Relaxed crystal structures

FeTiO3 (Cmcm), relaxed in r2SCAN+U:
{"group": "Cmcm", "cell": {"a": 2.901, "b": 9.493, "c": 7.167}, "sites": [["Fe", "4c", 0, 0.2525, 0.25], ["Ti", "4a", 0, 0, 0], ["O", "4c", 0, 0.9147, 0.25], ["O", "8f", 0, 0.6313, 0.4356]]}

FeTiO3 (P42/nmc), relaxed in r2SCAN+U:
{"group": "P4_2/nmc", "origin": 2, "cell": {"a": 7.49, "c": 7.3}, "sites": [["Fe", "4d", 0.25, 0.25, 0.2106], ["Fe", "2a", 0.75, 0.25, 0.75], ["Fe", "2b", 0.75, 0.25, 0.25], ["Ti", "8e", 0, 0, 0], ["O", "8g", 0.25, 0.0708, 0.9542], ["O", "8g", 0.25, 0.5399, 0.5773], ["O", "8f", 0.4382, 0.5618, 0.25]]}

FeTiO3 (Cm), relaxed in r2SCAN+U:
{"group": "Cm", "cell": {"a": 10.578, "b": 7.462, "c": 7.443, "beta": 134.38}, "sites": [["Fe", "2a", 0, 0, 0], ["Fe", "2a", 0.0447, 0, 0.5063], ["Fe", "2a", 0.4552, 0, 0.9502], ["Fe", "2a", 0.5442, 0, 0.5399], ["Ti", "4b", 0.2803, 0.2501, 0.0345], ["Ti", "4b", 0.2866, 0.252, 0.5247], ["O", "2a", 0.3757, 0, 0.1478], ["O", "2a", 0.3767, 0, 0.5968], ["O", "2a", 0.7496, 0, 0.9343], ["O", "2a", 0.7512, 0, 0.5579], ["O", "4b", 0.0518, 0.2043, 0.8712], ["O", "4b", 0.0545, 0.1915, 0.2478], ["O", "4b", 0.2463, 0.189, 0.7456], ["O", "4b", 0.3613, 0.2983, 0.3592]]}

FeTiO3 (Pnma), relaxed in r2SCANh:
{"group": "Pbnm", "cell": {"a": 5.043, "b": 5.32, "c": 7.347}, "sites": [["Fe", "4c", -0.0252, 0.0669, 0.25], ["Ti", "4b", 0, 0.5, 0], ["O", "4c", 0.1263, 0.4452, 0.25], ["O", "8d", 0.6811, 0.3121, 0.063]]}

FeTiO3 (Pnma), relaxed in r2SCAN+U:
{"group": "Pbnm", "cell": {"a": 5.107, "b": 5.327, "c": 7.417}, "sites": [["Fe", "4c", 0.9826, 0.0578, 0.25], ["Ti", "4b", 0, 0.5, 0], ["O", "4c", 0.119, 0.4458, 0.25], ["O", "8d", 0.6807, 0.3132, 0.0605]]}

FeTiO3 (C2), relaxed in r2SCAN+U:
{"group": "C2", "cell": {"a": 8.902, "b": 5.168, "c": 5.45, "beta": 122.54}, "sites": [["Fe", "4c", 0.1027, 0, 0.3188], ["Ti", "4c", 0.1002, 0.5094, 0.8057], ["O", "2a", 0, 0.3429, 0], ["O", "2b", 0, 0.2081, 0.5], ["O", "4c", 0.1421, 0.6376, 0.5036], ["O", "4c", 0.1682, 0.834, 0.0085]]}

MgTiO3 (R32), relaxed in r2SCAN+U:
{"group": "R32", "cell": {"a": 5.089, "c": 13.661}, "sites": [["Mg", "6c", 0, 0, 0.1065], ["Ti", "6c", 0, 0, 0.3987], ["O", "9d", 0.6773, 0, 0], ["O", "9e", 0.2868, 0, 0.5]]}

FeTiO3 (Pnc2), relaxed in r2SCAN+U:
{"group": "Pnc2", "cell": {"a": 5.221, "b": 7.602, "c": 5.169}, "sites": [["Ti", "4c", 0.7841, 0.1111, 0.752], ["Fe", "4c", 0.2759, 0.1147, 0.2524], ["O", "2a", 0, 0, 0.0271], ["O", "2b", 0.5, 0, 0.9336], ["O", "4c", 0.856, 0.8594, 0.6167], ["O", "4c", 0.3298, 0.8302, 0.4086]]}

FeTiO3 (P-1), relaxed in r2SCAN+U:
{"group": "P-1", "cell": {"a": 5.446, "b": 5.444, "c": 5.38, "alpha": 57.18, "beta": 57.41, "gamma": 57.11}, "sites": [["Fe", "2i", 0.2099, 0.2122, 0.2175], ["Ti", "1a", 0, 0, 0], ["Ti", "1h", 0.5, 0.5, 0.5], ["O", "2i", 0.1346, 0.3606, 0.7785], ["O", "2i", 0.7545, 0.1295, 0.3735], ["O", "2i", 0.3619, 0.7579, 0.1362]]}
